Relaxed crystal structures

CsNb4O10 (C2/m), relaxed in r2SCAN:
{"group": "C2/m", "cell": {"a": 12.327, "b": 3.953, "c": 10.536, "beta": 100.24}, "sites": [["Cs", "2d", 0, 0.5, 0.5], ["Nb", "4i", 0.0906, 0, 0.1481], ["Nb", "4i", 0.7916, 0, 0.1498], ["O", "4i", 0.9315, 0, 0.0855], ["O", "4i", 0.2574, 0, 0.1066], ["O", "4i", 0.617, 0, 0.1205], ["O", "4i", 0.0956, 0, 0.3129], ["O", "4i", 0.838, 0, 0.3134]]}

CsNb4O10 (C2/m), relaxed in r2SCAN:
{"group": "C2/m", "cell": {"a": 20.197, "b": 3.866, "c": 6.709, "beta": 89.87}, "sites": [["Cs", "2a", 0, 0, 0], ["Nb", "4i", 0.3529, 0, 0.729], ["Nb", "4i", 0.2835, 0, 0.1937], ["O", "4i", 0.2389, 0, 0.8539], ["O", "4i", 0.8215, 0, 0.7456], ["O", "4i", 0.4377, 0, 0.6925], ["O", "4i", 0.3586, 0, 0.0319], ["O", "4i", 0.3168, 0, 0.4432]]}

RbNb4O10 (C2/m), relaxed in r2SCAN:
{"group": "C2/m", "cell": {"a": 19.652, "b": 3.857, "c": 6.724, "beta": 91.83}, "sites": [["Rb", "2a", 0, 0, 0], ["Nb", "4i", 0.3556, 0, 0.739], ["Nb", "4i", 0.285, 0, 0.1972], ["O", "4i", 0.2387, 0, 0.8526], ["O", "4i", 0.8232, 0, 0.7522], ["O", "4i", 0.4431, 0, 0.7157], ["O", "4i", 0.3616, 0, 0.0425], ["O", "4i", 0.3192, 0, 0.4496]]}

CsNb4O10 (P-1), relaxed in r2SCAN:
{"group": "P-1", "cell": {"a": 10.69, "b": 7.697, "c": 6.632, "alpha": 90, "beta": 92.07, "gamma": 79.62}, "sites": [["Cs", "2i", 0.9139, 0.2718, 0.8068], ["Nb", "2i", 0.7035, 0.0745, 0.2493], ["Nb", "2i", 0.7036, 0.5736, 0.2488], ["Nb", "2i", 0.561, 0.1096, 0.7018], ["Nb", "2i", 0.5616, 0.6097, 0.7014], ["O", "2i", 0.4799, 0.13, 0.3527], ["O", "2i", 0.4805, 0.6299, 0.3522], ["O", "2i", 0.6407, 0.3396, 0.2563], ["O", "2i", 0.6418, 0.8396, 0.2568], ["O", "2i", 0.8641, 0.039, 0.1967], ["O", "2i", 0.8642, 0.5286, 0.1968], ["O", "2i", 0.708, 0.0759, 0.5505], ["O", "2i", 0.7084, 0.5698, 0.5501], ["O", "2i", 0.6267, 0.0958, 0.957], ["O", "2i", 0.6276, 0.5905, 0.9565]]}

RbNb4O10 (P-1), relaxed in r2SCAN:
{"group": "P-1", "cell": {"a": 10.271, "b": 7.69, "c": 6.619, "alpha": 90, "beta": 92.72, "gamma": 79.17}, "sites": [["Rb", "2i", 0.9145, 0.272, 0.8319], ["Nb", "2i", 0.7127, 0.072, 0.2536], ["Nb", "2i", 0.7128, 0.5712, 0.2538], ["Nb", "2i", 0.5636, 0.109, 0.7028], ["Nb", "2i", 0.5641, 0.609, 0.7029], ["O", "2i", 0.479, 0.1302, 0.3529], ["O", "2i", 0.4804, 0.6299, 0.3523], ["O", "2i", 0.6471, 0.3379, 0.259], ["O", "2i", 0.6484, 0.8379, 0.2609], ["O", "2i", 0.8792, 0.0338, 0.1985], ["O", "2i", 0.8794, 0.5258, 0.1989], ["O", "2i", 0.7176, 0.0748, 0.5557], ["O", "2i", 0.7182, 0.5657, 0.5557], ["O", "2i", 0.6311, 0.0949, 0.9601], ["O", "2i", 0.6323, 0.5889, 0.9598]]}

CsNb4O10 (P21/c), relaxed in r2SCAN:
{"group": "P2_1/n", "cell": {"a": 6.637, "b": 20.854, "c": 7.696, "beta": 90}, "sites": [["Cs", "4e", 0.2834, 0.2087, 0.3751], ["Nb", "4e", 0.7371, 0.1025, 0.1254], ["Nb", "4e", 0.7368, 0.1025, 0.6245], ["Nb", "4e", 0.1981, 0.0308, 0.1249], ["Nb", "4e", 0.1978, 0.0311, 0.6252], ["O", "4e", 0.8539, 0.9898, 0.125], ["O", "4e", 0.8535, 0.9901, 0.625], ["O", "4e", 0.748, 0.0708, 0.3749], ["O", "4e", 0.7486, 0.0713, 0.8751], ["O", "4e", 0.677, 0.1835, 0.1294], ["O", "4e", 0.677, 0.1835, 0.6206], ["O", "4e", 0.0381, 0.1049, 0.1278], ["O", "4e", 0.0378, 0.105, 0.6221], ["O", "4e", 0.4493, 0.0639, 0.1277], ["O", "4e", 0.4488, 0.0643, 0.6223]]}

CsNb4O10 (Cm), relaxed in r2SCAN:
{"group": "Cm", "cell": {"a": 23.445, "b": 3.862, "c": 11.945, "beta": 95.01}, "sites": [["Cs", "2a", 0.1476, 0, 0.9207], ["Cs", "2a", 0.0272, 0, 0.4255], ["Nb", "2a", 0.9009, 0, 0.9693], ["Nb", "2a", 0.5012, 0, 0.1256], ["Nb", "2a", 0.5005, 0, 0.8429], ["Nb", "2a", 0.3757, 0, 0.3193], ["Nb", "2a", 0.3784, 0, 0.6037], ["Nb", "2a", 0.7798, 0, 0.1661], ["Nb", "2a", 0.7826, 0, 0.7269], ["Nb", "2a", 0.78, 0, 0.4466], ["O", "2a", 0.5422, 0, -0.0065], ["O", "2a", 0.5532, 0, 0.24], ["O", "2a", 0.5589, 0, 0.7633], ["O", "2a", 0.4234, 0, 0.9742], ["O", "2a", 0.9771, 0, 0.1011], ["O", "2a", 0.9774, 0, 0.8639], ["O", "2a", 0.4352, 0, 0.2357], ["O", "2a", 0.4367, 0, 0.7102], ["O", "2a", 0.8487, 0, 0.076], ["O", "2a", 0.8506, 0, 0.8422], ["O", "2a", 0.4183, 0, 0.4681], ["O", "2a", 0.3053, 0, 0.4505], ["O", "2a", 0.854, 0, 0.3346], ["O", "2a", 0.8553, 0, 0.5826], ["O", "2a", 0.3008, 0, 0.2066], ["O", "2a", 0.3038, 0, 0.6929], ["O", "2a", 0.737, 0, 0.313], ["O", "2a", 0.7376, 0, 0.5666], ["O", "2a", 0.7221, 0, 0.0661], ["O", "2a", 0.7249, 0, 0.8071]]}

Rb2Nb7O18 (P-3m1), relaxed in r2SCAN:
{"group": "P-3m1", "cell": {"a": 7.603, "c": 8.307}, "sites": [["Rb", "2d", "1/3", "2/3", 0.1955], ["Nb", "1a", 0, 0, 0], ["Nb", "6i", 0.1689, 0.8311, 0.6465], ["O", "6i", 0.1223, 0.8777, 0.8585], ["O", "6i", 0.1427, 0.8573, 0.3997], ["O", "6i", 0.4486, 0.5514, 0.6574]]}

RbNb4O10 (C2/m), relaxed in r2SCAN:
{"group": "C2/m", "cell": {"a": 13.319, "b": 7.616, "c": 10.983, "beta": 92.88}, "sites": [["Rb", "4i", 0.6562, 0, 0.78], ["Nb", "4i", 0.0028, 0, 0.3629], ["Nb", "4i", 0.8308, 0, 0.1026], ["Nb", "8j", 0.0885, 0.2539, 0.1094], ["O", "4h", 0, 0.1627, 0.5], ["O", "4i", 0.8804, 0, 0.2775], ["O", "8j", 0.0742, 0.1782, 0.2716], ["O", "4i", 0.8531, 0, 0.9216], ["O", "8j", 0.0676, 0.2102, 0.9231], ["O", "4i", 0.5558, 0, 0.1186], ["O", "8j", 0.2271, 0.327, 0.1151]]}

RbNb4O10 (P21/c), relaxed in r2SCAN:
{"group": "P2_1/n", "cell": {"a": 6.624, "b": 19.979, "c": 7.688, "beta": 90}, "sites": [["Rb", "4e", 0.2962, 0.2092, 0.3753], ["Nb", "4e", 0.7373, 0.1072, 0.1255], ["Nb", "4e", 0.7375, 0.1072, 0.6245], ["Nb", "4e", 0.1978, 0.0322, 0.1249], ["Nb", "4e", 0.1978, 0.0324, 0.6251], ["O", "4e", 0.8544, 0.9893, 0.1251], ["O", "4e", 0.854, 0.9899, 0.6249], ["O", "4e", 0.7479, 0.0741, 0.375], ["O", "4e", 0.7499, 0.0748, 0.875], ["O", "4e", 0.6741, 0.1915, 0.1278], ["O", "4e", 0.6746, 0.1915, 0.6223], ["O", "4e", 0.039, 0.1097, 0.129], ["O", "4e", 0.0391, 0.11, 0.6209], ["O", "4e", 0.4499, 0.0664, 0.1281], ["O", "4e", 0.4494, 0.067, 0.6218]]}

Cs2Nb7O18 (P-3m1), relaxed in r2SCAN:
{"group": "P-3m1", "cell": {"a": 7.613, "c": 8.274}, "sites": [["Cs", "2d", "1/3", "2/3", 0.1463], ["Nb", "1a", 0, 0, 0], ["Nb", "6i", 0.1693, 0.8307, 0.6453], ["O", "6i", 0.1225, 0.8775, 0.8591], ["O", "6i", 0.1424, 0.8576, 0.3995], ["O", "6i", 0.4482, 0.5518, 0.6586]]}
